Relaxed surfaces of Ti5GeSi2 (Cmcm)

Miller indices refer to the conventional cell with roughly a = 12.9 Å, b = 7.5 Å, c = 5.2 Å. A slab's termination, or an adsorbate's site, needn't be the most stable one. Unless it was free, the lattice is the bulk crystal's, which may come from another functional.

A (001) slab (4 Ge, 8 Si and 20 Ti atoms), relaxed in r2SCAN with the first 16 atoms held:
32
Lattice="7.4659 0 0 3.7329 6.4868 0 0 0 23.6972" pbc="T T F"
Ti 3.733 2.186 9.921
Ti 7.466 4.301 9.921
Ti 1.832 0 11.206
Ge 4.561 0 11.206
Ti 6.543 1.656 11.206
Si 1.469 2.537 11.206
Si 5.202 3.95 11.206
Ti 2.81 4.83 11.206
Ti 3.733 2.186 12.491
Ti 7.466 4.301 12.491
Ge 2.905 0 13.777
Ti 5.634 0 13.777
Ti 8.389 1.656 13.777
Si 5.997 2.537 13.777
Si 9.73 3.95 13.777
Ti 4.656 4.83 13.777
Ti 3.74 2.28 7.409
Ti 7.473 4.207 7.409
Ge 2.933 0 8.371
Si 5.992 2.537 8.589
Si 9.725 3.949 8.589
Ti 5.641 0 8.815
Ti 8.399 1.664 8.811
Ti 4.666 4.823 8.811
Ti 3.745 2.168 15.236
Ti 7.478 4.318 15.236
Ti 1.892 0 16.211
Ti 6.53 1.67 16.177
Ti 2.797 4.816 16.177
Si 1.452 2.496 16.348
Si 5.185 3.99 16.348
Ge 4.609 0 16.457

A (110) slab (4 Ge, 8 Si and 20 Ti atoms), relaxed in r2SCAN:
32
Lattice="5.1413 0 0 0 7.4842 0 0 0 26.2477" pbc="T T F"
Ge 1.285 2.287 7.329
Si 3.856 5.238 7.361
Ti 2.573 0.003 7.755
Ti 5.139 0.003 7.755
Ti 1.285 4.724 8.233
Ti 3.856 2.831 8.252
Si 3.856 0.851 9.865
Ti 1.285 1.872 9.931
Ti 3.856 5.655 9.89
Si 1.285 6.667 9.877
Ti 3.856 2.792 11.515
Ti 1.285 4.669 11.476
Ti 0 0.035 12.018
Ti 2.57 0.035 12.018
Si 1.285 2.3 12.43
Ge 3.856 5.205 12.416
Si 3.856 1.461 13.818
Ge 1.285 6.04 13.832
Ti 0 3.725 14.23
Ti 2.571 3.725 14.23
Ti 1.285 0.969 14.732
Ti 3.856 6.576 14.772
Ti 3.856 1.888 16.316
Si 1.285 2.909 16.383
Si 3.856 4.578 16.37
Ti 1.285 5.59 16.357
Ti 1.285 0.93 17.996
Ti 3.856 6.521 18.015
Ti 0.003 3.757 18.493
Ti 2.568 3.757 18.493
Ge 3.856 1.473 18.919
Si 1.285 6.006 18.886

A (312) slab (10 Ge, 20 Si and 50 Ti atoms), relaxed in r2SCAN:
80
Lattice="9.0799 0 0 0.0301 12.9418 0 0 0 24.376" pbc="T T F"
Si 7.951 12.922 7.5
Ge 7.205 8.992 7.595
Ti 3.306 1.588 7.678
Si 7.204 3.909 7.744
Ti 3.325 11.315 7.714
Ti 0.052 10.693 7.829
Ti 0.017 2.22 7.859
Ti 4.672 4.324 7.928
Ti 4.645 8.636 7.944
Ge 2.076 3.922 7.988
Si 2.107 9.036 8.119
Ti 7.012 6.449 8.192
Si 1.402 0.002 8.361
Ti 2.319 6.488 8.382
Ti 6.242 1.599 8.544
Ti 6.207 11.332 8.529
Si 4.717 6.467 9.398
Ti 0.1 4.843 9.523
Ti 0.111 8.078 9.497
Ge 4.261 2.543 9.882
Si 4.288 10.389 9.897
Ti 1.603 2.105 10
Ti 1.664 10.853 9.991
Ti 3.909 12.916 10.044
Ti 8.425 0.041 10.109
Ti 6.16 4.381 10.101
Ti 6.155 8.574 10.087
Si 8.093 2.556 10.272
Ge 8.108 10.429 10.271
Ti 3.11 4.863 10.606
Ti 3.175 8.115 10.603
Si 7.622 6.477 10.752
Si 1.711 12.939 11.575
Ti 6.157 1.594 11.669
Ti 6.138 11.329 11.695
Si 1.151 3.909 11.922
Ge 1.17 9.017 11.907
Ti 3.07 2.13 12.193
Ti 7.652 4.301 12.184
Ti 0.87 6.45 12.17
Ti 5.329 6.499 12.206
Ti 7.627 8.648 12.192
Ti 3.129 10.818 12.183
Ge 5.029 3.931 12.469
Si 5.048 9.04 12.454
Ti 0.061 1.62 12.681
Ti 0.042 11.354 12.707
Si 4.488 0.01 12.801
Si 7.657 6.471 13.624
Ti 3.024 4.833 13.773
Ti 3.089 8.086 13.77
Ge 7.171 2.52 14.105
Si 7.186 10.392 14.104
Ti 2.29 0.032 14.332
Ti 0.044 4.375 14.289
Ti 0.039 8.567 14.275
Ti 6.854 12.908 14.267
Ti 4.535 2.096 14.385
Ti 4.596 10.844 14.376
Si 1.911 2.559 14.479
Ge 1.938 10.405 14.494
Ti 6.088 4.87 14.879
Ti 6.099 8.106 14.853
Si 1.482 6.482 14.978
Ti 9.072 1.616 15.847
Ti 9.036 11.349 15.832
Si 4.767 0.005 16.015
Ti 3.88 6.46 15.994
Ti 8.267 6.5 16.184
Si 4.092 3.913 16.257
Ti 1.554 4.312 16.432
Ti 1.527 8.625 16.448
Ge 4.123 9.027 16.388
Ti 6.147 2.256 16.547
Ti 6.182 10.728 16.517
Si 8.075 9.039 16.632
Ti 2.874 1.634 16.662
Ti 2.893 11.361 16.698
Ge 8.074 3.957 16.781
Si 7.328 0.026 16.876

A (011) slab (10 Ge, 20 Si and 50 Ti atoms), relaxed in r2SCAN:
80
Lattice="9.0649 0 0 0 12.9735 0 0 0 24.3464" pbc="T T F"
Ge 0.154 0 7.35
Ti 4.794 1.675 7.694
Si 8.667 3.943 7.737
Si 8.667 9.03 7.737
Ti 4.794 11.298 7.694
Ti 1.468 2.209 7.821
Ti 1.468 10.765 7.821
Ti 6.105 4.241 7.912
Ti 6.105 8.732 7.912
Si 3.544 3.919 8.061
Ti 8.481 6.487 8.138
Si 3.544 9.054 8.061
Ge 2.928 0 8.337
Ti 3.643 6.487 8.401
Ti 7.633 1.647 8.54
Ti 7.633 11.327 8.54
Ge 6.126 6.487 9.313
Ti 1.568 4.817 9.5
Ti 1.568 8.157 9.5
Si 5.701 2.55 9.902
Si 5.701 10.423 9.902
Ti 5.374 0 10.023
Ti 3.068 2.153 9.981
Ti 3.068 10.82 9.981
Ti 0.73 0 10.052
Ti 7.574 4.353 10.092
Ti 7.574 8.621 10.092
Si 0.466 2.542 10.242
Si 0.466 10.432 10.242
Ti 4.556 4.816 10.601
Ti 4.556 8.158 10.601
Ge 9.054 6.487 10.715
Ge 3.106 0 11.538
Ti 7.598 1.645 11.67
Ti 7.598 11.329 11.67
Si 2.589 3.922 11.915
Si 2.589 9.052 11.915
Ti 2.366 6.487 12.123
Ti 4.532 2.168 12.173
Ti 0 4.28 12.173
Ti 6.699 6.487 12.223
Ti 0 8.694 12.173
Ti 4.532 10.806 12.173
Si 6.476 3.922 12.432
Si 6.476 9.052 12.432
Ti 1.467 1.645 12.677
Ti 1.467 11.329 12.677
Ge 5.958 0 12.808
Ge 0.011 6.487 13.632
Ti 4.509 4.816 13.746
Ti 4.509 8.158 13.746
Si 8.599 2.542 14.105
Si 8.599 10.432 14.105
Ti 3.691 0 14.324
Ti 8.335 0 14.295
Ti 1.491 4.353 14.255
Ti 1.491 8.621 14.255
Ti 5.997 2.153 14.365
Si 3.364 2.55 14.445
Si 3.364 10.423 14.445
Ti 5.997 10.82 14.365
Ti 7.497 4.817 14.847
Ti 7.497 8.157 14.847
Ge 2.939 6.487 15.033
Ti 1.432 1.647 15.806
Ti 1.432 11.327 15.806
Ti 5.422 6.487 15.945
Ge 6.137 0 16.009
Ti 0.584 6.487 16.209
Si 5.521 3.919 16.286
Si 5.521 9.054 16.286
Ti 2.96 4.241 16.434
Ti 2.96 8.732 16.434
Ti 7.597 2.209 16.525
Ti 7.597 10.765 16.525
Si 0.398 3.943 16.609
Si 0.398 9.03 16.609
Ti 4.271 1.675 16.653
Ti 4.271 11.298 16.653
Ge 8.911 0 16.996

A (100) slab (8 Ge, 16 Si and 40 Ti atoms), relaxed in r2SCAN:
64
Lattice="5.1413 0 0 0 14.9318 0 0 0 27.6735" pbc="T T F"
Ge 3.856 10.158 7.261
Ge 1.285 12.239 7.261
Ti 1.285 9.662 7.446
Ti 3.856 12.736 7.446
Ti 3.856 0.912 9.114
Ti 1.285 6.554 9.114
Ti 3.856 8.454 9.122
Ti 1.285 13.943 9.122
Ti 0 11.199 9.512
Ti 2.571 11.199 9.512
Ti 0 3.733 9.594
Ti 2.571 3.733 9.594
Si 1.285 1.471 9.722
Si 3.856 5.995 9.722
Si 1.285 8.938 9.872
Si 3.856 13.46 9.872
Si 3.856 2.28 11.333
Si 1.285 5.186 11.333
Si 3.856 9.754 11.337
Si 1.285 12.644 11.337
Ti 0 0.008 11.62
Ti 2.57 0.008 11.62
Ti 0 7.458 11.62
Ti 2.571 7.458 11.62
Ti 1.285 2.796 12.164
Ti 3.856 4.67 12.164
Ti 1.285 10.268 12.211
Ti 3.856 12.129 12.211
Ge 1.285 0.822 13.837
Ti 3.856 1.902 13.837
Ti 1.285 5.564 13.837
Ge 3.856 6.643 13.837
Ge 1.285 8.276 13.837
Ti 3.856 9.36 13.837
Ti 1.285 13.038 13.837
Ge 3.856 14.122 13.837
Ti 1.285 2.796 15.51
Ti 3.856 4.67 15.51
Ti 1.285 10.268 15.462
Ti 3.856 12.129 15.462
Ti 0 0.008 16.054
Ti 2.57 0.008 16.054
Ti 0 7.458 16.054
Ti 2.571 7.458 16.054
Si 3.856 2.28 16.34
Si 1.285 5.186 16.34
Si 3.856 9.754 16.336
Si 1.285 12.644 16.336
Si 1.285 8.938 17.802
Si 3.856 13.46 17.802
Si 1.285 1.471 17.952
Si 3.856 5.995 17.952
Ti 0 3.733 18.08
Ti 2.571 3.733 18.08
Ti 0 11.199 18.161
Ti 2.571 11.199 18.161
Ti 3.856 0.912 18.559
Ti 1.285 6.554 18.559
Ti 3.856 8.454 18.552
Ti 1.285 13.943 18.552
Ti 1.285 9.662 20.227
Ti 3.856 12.736 20.227
Ge 3.856 10.158 20.412
Ge 1.285 12.239 20.412
